Relaxed structures: Pm-3n Mo3Si(111) on Pbam Pb3O4(110)

2 cells of Mo3Si(111) on 2 of Pb3O4(110), with [10-1] along [001]; the film is strained by +0.3% and −0.4% in the plane and +0.1% along its normal. The learned potential PET-MAD placed the film on the substrate, for up to three pairs of terminations. DFT then relaxed up to 6 Å on each side of the interface, with the rest of the substrate held and the rest of the film rigid, and the same atoms of each slab alone.

The interface (54 Mo, 64 O, 48 Pb and 18 Si atoms), relaxed in r2SCAN+rVV10:
184
Lattice="6.878 0 0 0 12.0012 0 0 0 48" pbc="T T F"
O 3.436 10.559 6.873
O 6.875 10.559 6.873
Pb 1.721 3.037 7.009
Pb 5.16 3.037 7.009
Pb 1.718 9.082 7.09
Pb 5.157 9.082 7.09
O 1.721 5.42 7.367
O 5.16 5.42 7.367
O 1.72 1.005 8.338
O 5.159 1.005 8.338
O 0.003 3.388 8.466
O 3.442 3.388 8.466
Pb 0.001 5.602 8.706
Pb 3.44 5.602 8.706
Pb 3.438 11.629 8.698
Pb 6.877 11.629 8.698
O 0 7.763 8.978
O 3.439 7.763 8.978
O 1.717 10.24 9.124
O 5.156 10.24 9.124
O 1.72 5.706 10.158
O 5.159 5.706 10.158
Pb 1.72 2.165 10.487
Pb 5.159 2.165 10.487
Pb 1.719 8.104 10.533
Pb 5.158 8.104 10.533
O 0.001 0.591 10.633
O 3.44 0.591 10.633
O 0 6.723 12.432
O 3.439 6.723 12.432
Pb 1.72 5.146 12.637
Pb 5.159 5.146 12.637
Pb 1.72 11.207 12.55
Pb 5.159 11.207 12.55
O 1.72 1.618 12.931
O 5.159 1.618 12.931
O 1.72 9.086 13.942
O 5.159 9.086 13.942
O 0 11.577 14.096
O 3.439 11.577 14.096
Pb 0 1.723 14.349
Pb 3.439 1.723 14.349
Pb 0 7.724 14.349
Pb 3.439 7.724 14.349
O 0 3.872 14.601
O 3.439 3.872 14.601
O 1.72 6.362 14.756
O 5.159 6.362 14.756
O 1.72 1.829 15.767
O 5.159 1.829 15.767
Pb 1.72 4.242 16.148
Pb 5.159 4.242 16.148
Pb 1.72 10.302 16.061
Pb 5.159 10.302 16.061
O 0 8.726 16.266
O 3.439 8.726 16.266
O 0 2.861 18.039
O 3.439 2.861 18.039
Pb 1.72 1.284 18.244
Pb 5.159 1.284 18.244
Pb 1.72 7.345 18.157
Pb 5.159 7.345 18.157
O 1.72 9.757 18.538
O 5.159 9.757 18.538
O 1.72 5.224 19.549
O 5.159 5.224 19.549
O 0 7.715 19.703
O 3.439 7.715 19.703
Pb 0 3.862 19.956
Pb 3.439 3.862 19.956
Pb 0 9.863 19.956
Pb 3.439 9.863 19.956
O 0 0.009 20.208
O 3.439 0.009 20.208
O 1.72 2.5 20.362
O 5.159 2.5 20.362
O 1.72 9.968 21.373
O 5.159 9.968 21.373
Pb 1.72 6.44 21.667
Pb 5.159 6.44 21.667
Pb 1.72 0.38 21.754
Pb 5.159 0.38 21.754
O 0 4.864 21.873
O 3.439 4.864 21.873
O 0.169 11.114 23.633
Pb 1.777 9.539 23.734
Pb 0.57 3.471 23.796
O 3.47 11.03 23.793
Pb 5.223 9.624 23.938
Pb 4.188 3.322 23.987
O 1.425 5.546 24.13
O 5.069 5.713 24.104
O 2.28 2.486 24.912
Pb 3.313 6.375 25.344
Pb 0.266 0.335 25.621
Pb 6.725 6.261 25.572
O 5.302 1.806 25.663
Pb 3.576 0.171 25.975
O 5.475 10.948 25.959
O 0.148 4.033 26.079
O 3.841 4.286 26.135
O 3.888 8.784 26.126
O 0.58 8.97 26.125
Pb 2.043 3.349 27.04
Pb 5.658 9.323 27.339
Pb 5.398 3.214 27.354
Pb 2.192 8.634 27.578
O 1.913 5.681 27.806
O 2.2 10.821 27.884
O 4.778 0.563 28.185
O 0.58 0.803 28.418
O 4.459 6.505 28.363
Mo 2.618 6.122 29.419
Mo 5.846 0.381 29.601
Mo 1.684 11.428 29.551
Mo 5.164 5.196 29.705
Mo 4.742 8.015 29.701
Mo 1.306 2.096 29.762
Si 0.749 4.568 30.493
Si 4.145 10.528 30.5
Mo 3.417 4.065 31.046
Mo 6.675 7.125 31.026
Mo 2.423 8.452 30.996
Mo 6.849 10.069 30.998
Mo 3.218 1.171 31.06
Mo 5.889 2.471 31.11
Si 0.704 0.524 31.839
Si 4.153 6.574 31.819
Mo 1.598 6.078 32.443
Mo 2.426 10.52 32.443
Mo 5.008 0.077 32.453
Mo 1.614 3.094 32.511
Mo 5.897 4.53 32.504
Mo 5.068 9.095 32.491
Si 0.74 8.562 33.132
Si 4.169 2.557 33.176
Mo 2.448 0.553 33.87
Mo 6.747 2.076 33.879
Mo 3.299 5.055 33.882
Mo 5.903 6.57 33.855
Mo 3.311 8.073 33.865
Mo 6.722 11.041 33.889
Si 0.729 4.57 34.596
Si 4.149 10.562 34.574
Mo 5.028 1.053 35.282
Mo 2.446 2.555 35.282
Mo 5.027 4.056 35.282
Mo 1.589 7.053 35.282
Mo 5.885 8.555 35.282
Mo 1.588 10.057 35.282
Si 0.728 0.554 35.989
Si 4.167 6.555 35.989
Mo 3.298 0.057 36.694
Mo 6.746 3.044 36.693
Mo 2.457 4.558 36.693
Mo 6.737 6.057 36.694
Mo 3.307 9.044 36.693
Mo 5.896 10.558 36.693
Si 4.168 2.549 37.404
Si 0.729 8.549 37.404
Mo 5.891 0.558 38.088
Mo 1.592 2.039 38.087
Mo 5.014 5.051 38.087
Mo 2.452 6.559 38.088
Mo 5.031 8.04 38.087
Mo 1.575 11.051 38.087
Si 0.728 4.549 38.764
Si 4.167 10.55 38.764
Mo 3.36 0.993 39.532
Mo 5.907 2.621 39.527
Mo 3.233 4.028 39.533
Mo 6.799 6.993 39.532
Mo 2.468 8.621 39.527
Mo 6.672 10.029 39.533
Si 0.728 0.546 40.145
Si 4.167 6.546 40.145
Mo 1.482 3.001 40.805
Mo 5.896 4.658 40.805
Mo 1.679 5.976 40.803
Mo 4.921 9.001 40.805
Mo 2.457 10.658 40.805
Mo 5.118 11.976 40.803
Si 4.167 2.544 41.431
Si 0.728 8.545 41.431

The strained slab of Pm-3n Mo3Si(111) alone (54 Mo and 18 Si atoms), relaxed in r2SCAN+rVV10:
72
Lattice="6.878 0 0 0 12.0012 0 0 0 25.6" pbc="T T F"
Mo 5.646 0.22 6.968
Mo 1.003 2.01 6.967
Mo 4.836 5.146 6.969
Mo 2.207 6.221 6.968
Mo 4.442 8.01 6.967
Mo 1.396 11.148 6.969
Si 0.388 4.451 7.571
Si 3.826 10.452 7.571
Mo 2.859 1.017 8.162
Mo 5.522 2.321 8.167
Mo 3.078 3.984 8.166
Mo 6.298 7.017 8.161
Mo 2.083 8.322 8.167
Mo 6.517 9.984 8.166
Si 0.389 0.451 9.035
Si 3.828 6.451 9.035
Mo 1.272 2.99 9.642
Mo 5.565 4.401 9.639
Mo 1.203 5.947 9.632
Mo 4.711 8.99 9.642
Mo 2.126 10.402 9.639
Mo 4.642 11.947 9.631
Si 3.825 2.439 10.294
Si 0.385 8.44 10.294
Mo 2.12 0.425 11.036
Mo 6.407 1.967 11.038
Mo 2.944 4.929 11.049
Mo 5.56 6.425 11.036
Mo 2.968 7.968 11.038
Mo 6.383 10.93 11.049
Si 0.382 4.443 11.762
Si 3.821 10.444 11.762
Mo 4.686 0.936 12.445
Mo 2.104 2.438 12.445
Mo 4.685 3.939 12.444
Mo 1.247 6.937 12.445
Mo 5.543 8.438 12.445
Mo 1.246 9.94 12.444
Si 0.386 0.438 13.152
Si 3.825 6.438 13.152
Mo 6.404 2.927 13.856
Mo 2.115 4.441 13.855
Mo 6.395 5.94 13.856
Mo 2.965 8.927 13.856
Mo 5.554 10.441 13.855
Mo 2.956 11.941 13.856
Si 3.826 2.432 14.567
Si 0.387 8.432 14.567
Mo 4.672 4.934 15.249
Mo 1.233 10.934 15.249
Mo 5.549 0.441 15.251
Mo 1.25 1.923 15.25
Mo 2.11 6.442 15.251
Mo 4.689 7.923 15.25
Si 0.386 4.432 15.927
Si 3.825 10.433 15.927
Mo 3.018 0.876 16.694
Mo 5.565 2.504 16.69
Mo 2.891 3.911 16.695
Mo 6.457 6.876 16.694
Mo 2.126 8.505 16.69
Mo 6.33 9.912 16.695
Si 0.386 0.429 17.308
Si 3.825 6.429 17.308
Mo 1.14 2.884 17.968
Mo 5.554 4.541 17.968
Mo 1.337 5.859 17.966
Mo 4.579 8.884 17.968
Mo 2.115 10.542 17.968
Mo 4.776 11.86 17.966
Si 3.825 2.428 18.594
Si 0.386 8.428 18.594

The interface (54 Mo, 64 O, 48 Pb and 18 Si atoms), relaxed in r2SCAN+rVV10:
184
Lattice="6.878 0 0 0 12.0012 0 0 0 48" pbc="T T F"
O 3.436 10.559 6.918
O 6.875 10.559 6.918
Pb 1.721 3.037 7.054
Pb 5.16 3.037 7.054
Pb 1.718 9.082 7.135
Pb 5.157 9.082 7.135
O 1.721 5.42 7.412
O 5.16 5.42 7.412
O 1.72 1.005 8.383
O 5.159 1.005 8.383
O 0.003 3.388 8.511
O 3.442 3.388 8.511
Pb 3.438 11.629 8.743
Pb 6.877 11.629 8.743
Pb 0.001 5.602 8.751
Pb 3.44 5.602 8.751
O 0 7.763 9.023
O 3.439 7.763 9.023
O 1.717 10.24 9.17
O 5.156 10.24 9.17
O 1.72 5.706 10.203
O 5.159 5.706 10.203
Pb 1.72 2.165 10.532
Pb 5.159 2.165 10.532
Pb 1.719 8.104 10.579
Pb 5.158 8.104 10.579
O 0.001 0.591 10.678
O 3.44 0.591 10.678
O 0 6.723 12.477
O 3.439 6.723 12.477
Pb 1.72 11.207 12.596
Pb 5.159 11.207 12.596
Pb 1.72 5.146 12.682
Pb 5.159 5.146 12.682
O 1.72 1.618 12.977
O 5.159 1.618 12.977
O 1.72 9.086 13.988
O 5.159 9.086 13.988
O 0 11.577 14.142
O 3.439 11.577 14.142
Pb 0 1.723 14.394
Pb 3.439 1.723 14.394
Pb 0 7.724 14.394
Pb 3.439 7.724 14.394
O 0 3.872 14.647
O 3.439 3.872 14.647
O 1.72 6.362 14.801
O 5.159 6.362 14.801
O 1.72 1.829 15.812
O 5.159 1.829 15.812
Pb 1.72 10.302 16.106
Pb 5.159 10.302 16.106
Pb 1.72 4.242 16.193
Pb 5.159 4.242 16.193
O 0 8.726 16.311
O 3.439 8.726 16.311
O 0 2.861 18.084
O 3.439 2.861 18.084
Pb 1.72 7.345 18.202
Pb 5.159 7.345 18.202
Pb 1.72 1.284 18.289
Pb 5.159 1.284 18.289
O 1.72 9.757 18.583
O 5.159 9.757 18.583
O 1.72 5.224 19.594
O 5.159 5.224 19.594
O 0 7.715 19.748
O 3.439 7.715 19.748
Pb 0 3.862 20.001
Pb 3.439 3.862 20.001
Pb 0 9.863 20.001
Pb 3.439 9.863 20.001
O 0 0.009 20.253
O 3.439 0.009 20.253
O 1.72 2.5 20.408
O 5.159 2.5 20.408
O 1.72 9.968 21.419
O 5.159 9.968 21.419
Pb 1.72 6.44 21.713
Pb 5.159 6.44 21.713
Pb 1.72 0.38 21.799
Pb 5.159 0.38 21.799
O 0 4.864 21.918
O 3.439 4.864 21.918
Pb 1.937 3.572 23.398
O 3.003 11.002 23.708
Pb 1.405 9.436 23.793
O 6.546 11.026 23.77
Pb 4.818 9.498 23.953
O 1.715 5.732 24.105
Pb 5.395 3.43 24.156
O 5.188 5.897 24.227
O 0.813 1.745 24.983
O 3.387 3.697 25.144
Pb 6.456 0.115 25.638
Pb 2.938 0.244 25.632
Pb 3.41 5.949 25.609
Pb 6.865 6.265 25.686
O 4.954 1.565 25.756
O 2.537 8.617 25.899
O 6.097 8.508 26.028
O 4.709 10.815 25.988
O 6.191 4.026 26.253
O 1.084 10.982 26.5
Pb 1.374 3.049 26.811
Pb 4.356 9.082 27.335
Pb 0.965 9.014 27.355
Pb 4.903 2.843 27.556
O 6.814 1.701 28.09
O 1.01 5.281 28.377
O 2.474 1.069 28.68
O 5.722 7.047 28.693
Si 2.271 5.005 29.449
Si 5.653 10.968 29.475
Mo 0.747 1.428 29.832
Mo 3.244 2.567 29.929
Mo 6.565 5.676 29.917
Mo 6.715 8.498 29.913
Mo 4.209 7.356 30.018
Mo 3.096 11.671 29.977
Si 5.745 3.173 30.775
Si 2.298 9.162 30.765
Mo 4.03 5.264 31.319
Mo 0.572 11.279 31.291
Mo 4.836 0.603 31.354
Mo 1.522 3.586 31.409
Mo 1.397 6.625 31.392
Mo 4.941 9.579 31.43
Si 2.319 1.121 32.096
Si 5.762 7.146 32.133
Mo 6.63 1.653 32.768
Mo 4.038 3.176 32.769
Mo 6.607 4.662 32.792
Mo 3.158 7.65 32.826
Mo 0.59 9.195 32.769
Mo 3.171 10.639 32.816
Si 5.752 11.163 33.449
Si 2.306 5.148 33.466
Mo 4.041 1.164 34.166
Mo 1.434 2.67 34.199
Mo 4.875 5.644 34.183
Mo 0.601 7.173 34.189
Mo 4.877 8.67 34.205
Mo 1.442 11.654 34.18
Si 5.746 3.167 34.897
Si 2.307 9.167 34.897
Mo 6.607 0.669 35.604
Mo 3.166 3.666 35.604
Mo 0.586 5.167 35.604
Mo 3.167 6.669 35.604
Mo 6.605 9.666 35.604
Mo 4.025 11.168 35.604
Si 2.307 1.171 36.296
Si 5.746 7.172 36.296
Mo 4.875 1.658 37.007
Mo 0.603 3.167 37.006
Mo 4.878 4.685 37.007
Mo 1.436 7.659 37.007
Mo 4.042 9.168 37.006
Mo 1.44 10.685 37.007
Si 2.307 5.174 37.731
Si 5.746 11.174 37.731
Mo 0.6 1.147 38.422
Mo 3.136 2.672 38.42
Mo 6.619 5.7 38.42
Mo 4.039 7.148 38.422
Mo 6.575 8.672 38.42
Mo 3.18 11.7 38.42
Si 5.746 3.175 38.994
Si 2.307 9.175 38.994
Mo 4.974 0.727 39.837
Mo 1.357 3.727 39.836
Mo 4.026 5.074 39.832
Mo 1.534 6.727 39.837
Mo 4.796 9.728 39.836
Mo 0.587 11.074 39.832
Si 2.304 1.176 40.501
Si 5.743 7.176 40.501
Mo 6.76 1.883 41.041
Mo 4.115 2.934 41.035
Mo 6.35 4.718 41.037
Mo 3.321 7.883 41.041
Mo 0.676 8.934 41.035
Mo 2.911 10.718 41.037

The strained slab of Pm-3n Mo3Si(111) alone (54 Mo and 18 Si atoms), relaxed in r2SCAN+rVV10:
72
Lattice="6.878 0 0 0 12.0012 0 0 0 25.6" pbc="T T F"
Si 2.283 5.154 6.989
Si 5.722 11.154 6.989
Mo 0.592 1.31 7.612
Mo 3.259 2.57 7.604
Mo 6.465 5.594 7.604
Mo 4.031 7.311 7.612
Mo 6.698 8.57 7.604
Mo 3.026 11.595 7.604
Si 5.721 3.161 8.305
Si 2.282 9.162 8.305
Mo 4.757 0.619 8.892
Mo 1.512 3.599 8.89
Mo 4.018 5.286 8.889
Mo 1.318 6.619 8.892
Mo 4.951 9.6 8.89
Mo 0.579 11.286 8.889
Si 2.29 1.164 9.664
Si 5.729 7.165 9.664
Mo 6.564 1.668 10.344
Mo 6.591 4.655 10.346
Mo 3.125 7.668 10.344
Mo 3.152 10.656 10.346
Mo 4.013 3.19 10.35
Mo 0.574 9.191 10.35
Si 2.284 5.167 10.996
Si 5.723 11.167 10.996
Mo 4.017 1.182 11.74
Mo 1.412 2.678 11.74
Mo 4.863 5.655 11.739
Mo 0.578 7.183 11.74
Mo 4.851 8.678 11.74
Mo 1.424 11.656 11.739
Si 5.72 3.172 12.452
Si 2.281 9.172 12.452
Mo 6.581 0.674 13.16
Mo 3.141 3.671 13.159
Mo 0.56 5.173 13.16
Mo 3.142 6.674 13.16
Mo 6.58 9.671 13.159
Mo 4 11.173 13.16
Si 2.282 1.176 13.852
Si 5.721 7.177 13.852
Mo 4.85 1.663 14.563
Mo 0.578 3.172 14.561
Mo 4.853 4.69 14.563
Mo 1.411 7.664 14.563
Mo 4.017 9.173 14.561
Mo 1.414 10.69 14.563
Si 2.281 5.179 15.286
Si 5.72 11.179 15.286
Mo 0.575 1.152 15.977
Mo 3.111 2.677 15.976
Mo 6.593 5.705 15.976
Mo 4.014 7.153 15.977
Mo 6.55 8.677 15.976
Mo 3.154 11.705 15.976
Si 5.72 3.18 16.55
Si 2.281 9.18 16.55
Mo 4.948 0.732 17.392
Mo 1.331 3.732 17.392
Mo 4 5.078 17.387
Mo 1.509 6.732 17.392
Mo 4.77 9.733 17.392
Mo 0.561 11.079 17.387
Si 2.279 1.181 18.057
Si 5.718 7.181 18.057
Mo 6.734 1.888 18.596
Mo 4.09 2.939 18.591
Mo 6.324 4.723 18.593
Mo 3.295 7.888 18.596
Mo 0.651 8.939 18.591
Mo 2.885 10.723 18.593
